Relaxed surfaces of CuTe (P4/nmm)

Miller indices refer to the conventional cell with roughly a = 3.9 Å, c = 6.2 Å. A slab's termination, or an adsorbate's site, needn't be the most stable one. Unless it was free, the lattice is the bulk crystal's, which may come from another functional.

A (001) slab (4 Cu and 4 Te atoms), relaxed in RPBE:
8
Lattice="3.8116 0 0 0 3.8116 0 0 0 24.0974" pbc="T T F"
Te 0.953 0.953 5.645
Cu 2.859 0.953 7.481
Cu 0.953 2.859 7.481
Te 2.859 2.859 9.317
Te 0.953 0.953 14.78
Cu 2.859 0.953 16.616
Cu 0.953 2.859 16.616
Te 2.859 2.859 18.453

A (001) slab with CO added as an adsorbate (1 C, 8 Cu, 1 O and 8 Te atoms), relaxed in RPBE with the first 10 atoms held:
18
Lattice="3.8116 3.8116 0 -3.8116 3.8116 0 0 0 24.0974" pbc="T T F"
Te 0.953 0.953 4.395
Te 0.953 4.765 4.395
Cu -0.953 0.953 6.231
Cu -2.859 2.859 6.231
Cu 0.953 2.859 6.231
Cu -0.953 4.765 6.231
Te -0.953 2.859 8.067
Te 2.859 2.859 8.067
Te 0.953 0.953 13.53
Te 0.953 4.765 13.53
Cu -0.953 0.953 15.364
Cu -2.859 2.859 15.364
Cu 0.953 2.859 15.364
Cu -0.953 4.764 15.364
Te -0.953 2.859 17.198
Te 2.859 2.859 17.198
C 0.953 4.496 21.584
O 0.953 5.567 21.972

A (001) slab with CO2H added as an adsorbate (1 C, 8 Cu, 1 H, 2 O and 8 Te atoms), relaxed in RPBE with the first 10 atoms held:
20
Lattice="3.8116 3.8116 0 -3.8116 3.8116 0 0 0 24.0974" pbc="T T F"
Te 0.953 0.953 4.395
Te 0.953 4.765 4.395
Cu -0.953 0.953 6.231
Cu -2.859 2.859 6.231
Cu 0.953 2.859 6.231
Cu -0.953 4.765 6.231
Te -0.953 2.859 8.067
Te 2.859 2.859 8.067
Te 0.953 0.953 13.53
Te 0.953 4.765 13.53
Cu -2.76 2.844 15.296
Cu 0.926 2.845 15.345
Cu -0.94 4.658 15.289
Cu -0.941 0.975 15.35
Te -0.919 6.629 17.081
Te -0.938 2.845 17.203
C 2.549 3.208 19.365
O 1.737 4.007 19.743
H 0.1 5.682 19.68
O -0.496 6.282 20.175
